Relaxed structures: I41/amd Sn(100) on Fd-3m TiW(110) [bcc (110)]

6 cells of Sn(100) on 4 of TiW(110), with [001] along [001]; the film is strained by +2.4% and −0.5% in the plane and −1.1% along its normal. The learned potential PET-MAD placed the film on the substrate, for up to three pairs of terminations. DFT then relaxed up to 6 Å on each side of the interface, with the rest of the substrate held and the rest of the film rigid, and the same atoms of each slab alone.

The interface (Sn48Ti48W48), relaxed in r2SCAN+rVV10:
144
Lattice="0 6.3411 0 -17.9354 0 0 0 0 35.84" pbc="T T F"
Ti -15.692 3.147 6.835
Ti -11.208 3.147 6.835
Ti -6.725 3.147 6.835
Ti -2.241 3.147 6.835
Ti -13.451 4.777 6.837
Ti -8.967 4.777 6.837
Ti -4.483 4.777 6.837
Ti 0.001 4.777 6.837
W -15.692 0.003 7.016
W -11.209 0.003 7.016
W -6.725 0.003 7.016
W -2.241 0.003 7.016
W -13.452 1.574 7.021
W -8.968 1.574 7.021
W -4.484 1.574 7.021
W 0 1.574 7.021
Ti -15.694 1.586 9.118
Ti -11.21 1.586 9.118
Ti -6.726 1.586 9.118
Ti -2.243 1.586 9.118
W -13.453 3.178 9.078
W -8.969 3.178 9.078
W -4.485 3.178 9.078
W -0.001 3.178 9.078
W -15.694 4.745 9.078
W -11.21 4.745 9.078
W -6.726 4.745 9.078
W -2.242 4.745 9.078
Ti -13.452 6.337 9.12
Ti -8.969 6.337 9.12
Ti -4.485 6.337 9.12
Ti -0.001 6.337 9.12
W -15.693 0 11.339
W -11.21 0 11.339
W -6.726 0 11.339
W -2.242 0 11.339
W -13.451 1.585 11.339
W -8.968 1.585 11.339
W -4.484 1.585 11.339
W 0 1.585 11.339
Ti -15.693 3.171 11.339
Ti -11.21 3.171 11.339
Ti -6.726 3.171 11.339
Ti -2.242 3.171 11.339
Ti -13.451 4.756 11.339
Ti -8.968 4.756 11.339
Ti -4.484 4.756 11.339
Ti 0 4.756 11.339
Ti -13.451 0.014 13.593
Ti -8.967 0.011 13.588
Ti -4.483 0.014 13.594
Ti 0 0.01 13.587
Ti -15.688 1.583 13.589
Ti -11.213 1.585 13.59
Ti -6.72 1.585 13.59
Ti -2.246 1.583 13.59
W -13.45 3.174 13.569
W -8.967 3.174 13.574
W -4.483 3.174 13.569
W 0.001 3.171 13.573
W -15.691 4.762 13.573
W -11.21 4.763 13.574
W -6.723 4.763 13.574
W -2.243 4.761 13.573
W -15.698 0.003 15.826
W -11.203 0.007 15.828
W -6.73 0.007 15.828
W -2.234 0.003 15.827
W -13.45 1.595 15.823
W -8.966 1.587 15.808
W -4.482 1.595 15.823
W 0.001 1.581 15.807
Ti -15.705 3.18 15.808
Ti -11.195 3.185 15.811
Ti -6.737 3.185 15.811
Ti -2.228 3.18 15.809
Ti -13.45 4.771 15.81
Ti -8.966 4.772 15.799
Ti -4.482 4.771 15.81
Ti 0.001 4.766 15.797
W -13.452 3.219 17.918
W -4.48 3.219 17.918
W -17.933 3.186 17.963
W -8.966 3.196 17.962
W -15.718 4.745 18.011
W -2.214 4.745 18.012
W -11.183 4.754 18.015
W -6.75 4.754 18.014
Ti -17.933 0.005 18.093
Ti -8.966 0.017 18.093
Ti -15.712 1.615 18.073
Ti -11.191 1.624 18.077
Ti -6.742 1.623 18.076
Ti -2.22 1.615 18.075
Ti -13.452 6.313 18.086
Ti -4.48 6.313 18.086
Sn -11.739 0.011 20.39
Sn -6.194 0.01 20.389
Sn -8.967 1.681 20.387
Sn 0.001 1.671 20.391
Sn -14.943 3.197 20.38
Sn -11.964 3.22 20.379
Sn -5.969 3.219 20.378
Sn -2.99 3.198 20.381
Sn -8.967 4.707 20.391
Sn 0 4.694 20.399
Sn -15.172 6.328 20.389
Sn -2.763 6.329 20.39
Sn -8.966 2.054 23.314
Sn 0.002 2.051 23.329
Sn -14.984 2.824 23.344
Sn -2.949 2.823 23.345
Sn -11.914 2.854 23.327
Sn -6.019 2.854 23.326
Sn -8.967 5.228 23.337
Sn -14.971 6 23.308
Sn -11.929 6.021 23.299
Sn -6.005 6.021 23.299
Sn -2.962 5.999 23.309
Sn 0.001 5.232 23.366
Sn -17.932 0.797 26.26
Sn -11.954 0.797 26.26
Sn -5.975 0.797 26.26
Sn -14.942 1.047 26.26
Sn -8.964 1.047 26.26
Sn -2.985 1.047 26.26
Sn -17.932 3.967 26.26
Sn -11.954 3.967 26.26
Sn -5.975 3.967 26.26
Sn -14.942 4.217 26.26
Sn -8.964 4.217 26.26
Sn -2.985 4.217 26.26
Sn -14.951 2.505 28.976
Sn -11.962 2.507 28.974
Sn -8.973 2.505 28.976
Sn -5.983 2.507 28.974
Sn -2.994 2.505 28.976
Sn -0.005 2.507 28.974
Sn -14.951 5.676 28.976
Sn -11.962 5.678 28.974
Sn -8.973 5.676 28.976
Sn -5.983 5.678 28.974
Sn -2.994 5.676 28.976
Sn -0.005 5.678 28.974

The strained slab of I41/amd Sn(100) alone (Sn48), relaxed in r2SCAN+rVV10:
48
Lattice="0 6.3411 0 -17.9354 0 0 0 0 21.6" pbc="T T F"
Sn -14.953 0.995 6.649
Sn -11.963 0.978 6.649
Sn -5.985 0.976 6.648
Sn -2.996 0.993 6.65
Sn -0.006 0.976 6.648
Sn -11.963 4.147 6.648
Sn -5.985 4.146 6.649
Sn -0.006 4.146 6.648
Sn -14.952 4.167 6.65
Sn -8.974 4.166 6.65
Sn -2.995 4.165 6.65
Sn -8.974 0.994 6.65
Sn -14.95 2.507 9.388
Sn -8.971 2.508 9.388
Sn -2.993 2.507 9.388
Sn -11.96 2.637 9.387
Sn -5.982 2.636 9.387
Sn -0.003 2.637 9.387
Sn -14.949 5.678 9.389
Sn -8.971 5.678 9.389
Sn -2.992 5.677 9.389
Sn -11.96 5.808 9.387
Sn -5.981 5.807 9.387
Sn -0.003 5.808 9.387
Sn -11.959 0.855 12.266
Sn -5.981 0.855 12.266
Sn -0.002 0.855 12.266
Sn -14.947 1.105 12.266
Sn -8.969 1.105 12.266
Sn -2.991 1.105 12.266
Sn -11.959 4.026 12.266
Sn -5.981 4.026 12.266
Sn -0.002 4.026 12.266
Sn -14.947 4.276 12.266
Sn -8.969 4.276 12.266
Sn -2.991 4.276 12.266
Sn -14.957 2.563 14.982
Sn -11.967 2.566 14.98
Sn -8.978 2.563 14.982
Sn -5.988 2.566 14.98
Sn -3 2.563 14.982
Sn -0.01 2.566 14.98
Sn -14.957 5.734 14.982
Sn -11.967 5.736 14.98
Sn -8.978 5.734 14.982
Sn -5.988 5.736 14.98
Sn -3 5.734 14.982
Sn -0.01 5.736 14.98
